Relaxed structures: Fm-3m Ag(110) on I4/mmm Li2CN2(101)

6 cells of Ag(110) on 4 of Li2CN2(101), with [1-1-2] along [11-1]; the film is strained by +1.3% and −4.1% in the plane and +1.8% along its normal. The learned potential PET-MAD placed the film on the substrate, for up to three pairs of terminations. DFT then relaxed up to 6 Å on each side of the interface, with the rest of the substrate held and the rest of the film rigid, and the same atoms of each slab alone.

The interface (Ag48C24Li48N48), relaxed in r2SCAN+rVV10:
168
Lattice="-1.8176 4.7268 0 -12.7232 -4.7268 0 0 0 44.8" pbc="T T F"
Li -10.906 -0.45 7.159
Li -7.27 -0.451 7.159
Li -3.635 -0.451 7.159
Li -1.818 4.276 7.159
N -12.721 -1.202 7.451
N -9.085 -1.202 7.451
N -5.45 -1.202 7.451
N -3.633 3.525 7.451
C -12.722 -2.346 7.877
C -9.087 -2.346 7.877
C -7.269 2.38 7.877
C -3.634 2.38 7.877
N -12.723 -3.498 8.312
N -10.906 1.228 8.312
N -7.27 1.228 8.312
N -3.635 1.228 8.312
Li -12.722 0.399 8.713
Li -9.087 0.399 8.713
Li -5.452 0.399 8.713
Li -1.817 0.399 8.713
Li -12.726 -3.586 10.373
Li -10.908 1.141 10.373
Li -7.273 1.141 10.373
Li -3.638 1.141 10.373
N -12.725 0.27 10.765
N -9.089 0.27 10.765
N -5.454 0.27 10.765
N -1.819 0.27 10.765
C -12.724 -0.865 11.226
C -9.089 -0.865 11.226
C -5.454 -0.865 11.226
C -3.636 3.862 11.226
N -12.723 -2 11.686
N -9.088 -2 11.686
N -5.453 -2 11.686
N -3.635 2.727 11.686
Li -10.906 -2.879 12.052
Li -9.088 1.848 12.052
Li -5.453 1.848 12.052
Li -1.818 1.848 12.052
Li -12.723 -2.18 13.73
Li -9.088 -2.18 13.73
Li -7.27 2.547 13.73
Li -3.635 2.547 13.73
N -10.906 -3.058 14.096
N -9.088 1.669 14.096
N -5.453 1.669 14.096
N -1.818 1.669 14.096
C -12.723 0.533 14.569
C -9.088 0.533 14.569
C -5.453 0.533 14.569
C -1.818 0.533 14.569
N -12.723 -0.603 15.042
N -9.088 -0.603 15.042
N -5.453 -0.602 15.042
N -1.818 -0.602 15.042
Li -10.906 -1.481 15.408
Li -7.27 -1.481 15.408
Li -5.453 3.246 15.408
Li -1.818 3.246 15.408
Li -12.723 -0.782 17.086
Li -9.088 -0.782 17.086
Li -5.453 -0.782 17.086
Li -3.635 3.945 17.086
N -10.906 -1.66 17.451
N -7.27 -1.66 17.451
N -5.453 3.067 17.451
N -1.818 3.067 17.451
C -10.906 -2.796 17.924
C -9.088 1.931 17.924
C -5.453 1.931 17.924
C -1.818 1.931 17.924
N -10.906 -3.931 18.398
N -9.088 0.795 18.398
N -5.453 0.795 18.398
N -1.818 0.795 18.398
Li -10.906 -0.083 18.763
Li -7.27 -0.083 18.763
Li -3.635 -0.083 18.763
Li -1.818 4.644 18.763
Li -12.723 0.616 20.441
Li -9.088 0.616 20.441
Li -5.453 0.616 20.441
Li -1.818 0.616 20.441
N -7.273 -0.269 20.822
N -3.633 -0.256 20.827
N -10.906 -0.247 20.801
N -1.816 4.484 20.8
C -10.906 -1.385 21.26
C -7.267 -1.404 21.29
C -5.459 3.329 21.281
C -1.813 3.346 21.262
N -10.905 -2.523 21.72
N -5.465 2.188 21.734
N -1.81 2.21 21.725
N -7.263 -2.54 21.757
Li -12.736 -3.389 22.082
Li -10.911 1.337 22.077
Li -7.262 1.322 22.126
Li -3.624 1.36 22.117
Li -10.944 -2.709 23.732
Li -9.106 1.988 23.789
Li -5.426 2.057 23.791
Li -1.781 2.108 23.787
N -12.73 -3.538 24.121
N -10.948 1.127 24.116
N -7.27 1.204 24.237
N -3.595 1.333 24.2
C -3.607 0.146 24.533
C -12.65 -4.665 24.605
C -10.934 -0.003 24.584
C -7.327 0.044 24.633
N -3.622 -1.03 24.86
N -7.372 -1.128 25.008
N -10.917 -1.142 25.053
N -1.675 3.67 25.105
Li -5.449 -1.719 25.23
Li -9.148 -1.983 25.278
Li -3.61 2.982 25.402
Li -12.695 -2.042 25.503
Ag -7.692 -1.777 27.484
Ag -10.559 -0.978 27.464
Ag -13.325 -0.169 27.5
Ag -1.471 0.569 27.556
Ag -4.159 1.233 27.578
Ag -6.828 2 27.647
Ag -9.616 -3.334 28.809
Ag -12.357 -2.56 28.864
Ag -3.222 -1.088 28.929
Ag -8.729 0.521 28.909
Ag -2.352 2.901 28.892
Ag -5.942 -0.314 28.988
Ag -7.814 -1.84 30.391
Ag -10.538 -1.025 30.365
Ag -13.239 -0.226 30.366
Ag -1.417 0.534 30.412
Ag -4.143 1.304 30.439
Ag -6.888 2.078 30.46
Ag -9.62 -3.401 31.847
Ag -12.332 -2.606 31.846
Ag -2.325 2.904 31.849
Ag -3.242 -1.047 31.865
Ag -5.984 -0.269 31.878
Ag -8.72 0.521 31.865
Ag -7.795 -1.831 33.312
Ag -10.521 -1.043 33.312
Ag -13.248 -0.255 33.312
Ag -1.433 0.533 33.312
Ag -4.16 1.32 33.312
Ag -6.886 2.108 33.312
Ag -9.611 -3.409 34.767
Ag -12.337 -2.622 34.767
Ag -3.249 -1.046 34.767
Ag -5.976 -0.258 34.767
Ag -8.702 0.53 34.767
Ag -2.34 2.893 34.767
Ag -7.792 -1.834 36.274
Ag -10.519 -1.046 36.274
Ag -13.245 -0.259 36.274
Ag -1.431 0.529 36.274
Ag -4.157 1.317 36.274
Ag -6.884 2.105 36.274
Ag -9.613 -3.41 37.644
Ag -12.339 -2.622 37.644
Ag -3.251 -1.047 37.644
Ag -5.978 -0.259 37.644
Ag -8.704 0.529 37.644
Ag -2.343 2.892 37.644

The strained slab of Fm-3m Ag(110) alone (Ag48), relaxed in r2SCAN+rVV10:
48
Lattice="-1.8176 4.7268 0 -12.7232 -4.7268 0 0 0 24" pbc="T T F"
Ag -7.797 -1.825 6.933
Ag -10.523 -1.041 6.93
Ag -13.25 -0.26 6.928
Ag -1.437 0.526 6.929
Ag -4.165 1.313 6.931
Ag -6.891 2.104 6.929
Ag -9.614 -3.407 8.299
Ag -12.341 -2.622 8.298
Ag -3.253 -1.05 8.3
Ag -5.977 -0.258 8.311
Ag -8.705 0.535 8.307
Ag -2.344 2.891 8.296
Ag -7.797 -1.834 9.817
Ag -10.524 -1.047 9.815
Ag -13.249 -0.258 9.812
Ag -1.433 0.529 9.812
Ag -4.158 1.319 9.815
Ag -6.886 2.107 9.815
Ag -9.616 -3.409 11.267
Ag -12.342 -2.621 11.267
Ag -3.251 -1.044 11.265
Ag -5.978 -0.257 11.267
Ag -8.706 0.53 11.268
Ag -2.343 2.895 11.266
Ag -7.798 -1.832 12.74
Ag -10.524 -1.044 12.74
Ag -13.251 -0.257 12.74
Ag -1.436 0.531 12.74
Ag -4.163 1.319 12.74
Ag -6.889 2.107 12.74
Ag -9.614 -3.411 14.195
Ag -12.34 -2.623 14.195
Ag -3.252 -1.047 14.195
Ag -5.979 -0.26 14.195
Ag -8.705 0.528 14.195
Ag -2.344 2.892 14.195
Ag -7.796 -1.836 15.702
Ag -10.522 -1.048 15.702
Ag -13.248 -0.26 15.702
Ag -1.434 0.528 15.702
Ag -4.16 1.316 15.702
Ag -6.887 2.103 15.702
Ag -9.616 -3.411 17.072
Ag -12.343 -2.624 17.072
Ag -3.255 -1.048 17.072
Ag -5.981 -0.26 17.072
Ag -8.707 0.527 17.072
Ag -2.346 2.891 17.072
